Relaxed crystal structures

K2Dy(CO3)(PO4) (P21/m), relaxed in r2SCAN:
{"group": "P2_1/m", "cell": {"a": 5.631, "b": 7.076, "c": 10.003, "beta": 90.34}, "sites": [["K", "4f", 0.2586, 0.0194, 0.2159], ["Dy", "2e", 0.2031, 0.25, 0.6212], ["C", "2e", 0.2555, 0.25, 0.893], ["P", "2e", 0.7108, 0.25, 0.4336], ["O", "2e", 0.046, 0.25, 0.8373], ["O", "2e", 0.2895, 0.25, 0.0162], ["O", "2e", 0.432, 0.25, 0.8073], ["O", "2e", 0.4353, 0.25, 0.4389], ["O", "2e", 0.8109, 0.25, 0.5786], ["O", "4f", 0.2023, 0.5705, 0.638]]}

DyTiSbO6 (P312), relaxed in r2SCAN:
{"group": "P312", "cell": {"a": 5.168, "c": 4.853}, "sites": [["Dy", "1a", 0, 0, 0], ["Ti", "1d", "1/3", "2/3", 0.5], ["Sb", "1f", "2/3", "1/3", 0.5], ["O", "6l", 0.002, 0.3624, 0.278]]}

DyTiSbO6 (Pna21), relaxed in r2SCAN:
{"group": "Pna2_1", "cell": {"a": 10.955, "b": 5.216, "c": 7.366}, "sites": [["Dy", "4a", 0.4555, 0.0433, 0.25], ["Ti", "4a", 0.3547, 0.5485, 0.5038], ["Sb", "4a", 0.3599, 0.5444, 0.9928], ["O", "4a", 0.2958, 0.8826, 0.4345], ["O", "4a", 0.2863, 0.8783, 0.0656], ["O", "4a", 0.5281, 0.7486, 0.4574], ["O", "4a", 0.5208, 0.7313, 0.0395], ["O", "4a", 0.6181, 0.3233, 0.2465], ["O", "4a", 0.3558, 0.4334, 0.2501]]}

DyTiSbO6 (P312), relaxed in r2SCAN0:
{"group": "P312", "cell": {"a": 5.133, "c": 4.83}, "sites": [["Dy", "1a", 0, 0, 0], ["Ti", "1d", "1/3", "2/3", 0.5], ["Sb", "1f", "2/3", "1/3", 0.5], ["O", "6l", 0.0013, 0.3629, 0.2798]]}

PbDy2O2 (I4/mmm), relaxed in r2SCAN:
{"group": "I4/mmm", "cell": {"a": 3.809, "c": 14.106}, "sites": [["Pb", "2a", 0, 0, 0], ["Dy", "4e", 0, 0, 0.3294], ["O", "4d", 0, 0.5, 0.25]]}

Dy2MgTiO6 (P21/c), relaxed in r2SCAN:
{"group": "P2_1/c", "cell": {"a": 5.28, "b": 5.583, "c": 9.245, "beta": 124.52}, "sites": [["Dy", "4e", 0.23, 0.0671, 0.7483], ["Mg", "2a", 0, 0, 0], ["Ti", "2d", 0.5, 0, 0.5], ["O", "4e", 0.1453, 0.1887, 0.4447], ["O", "4e", 0.2532, 0.7042, 0.4389], ["O", "4e", 0.3694, 0.0414, 0.2566]]}

Dy2MgTiO6 (P21/c), relaxed in PBEsol:
{"group": "P2_1/c", "cell": {"a": 5.259, "b": 5.57, "c": 9.213, "beta": 124.47}, "sites": [["Dy", "4e", 0.229, 0.068, 0.7481], ["Mg", "2a", 0, 0, 0], ["Ti", "2d", 0.5, 0, 0.5], ["O", "4e", 0.1446, 0.1885, 0.4442], ["O", "4e", 0.2524, 0.7042, 0.4377], ["O", "4e", 0.3711, 0.0422, 0.2568]]}
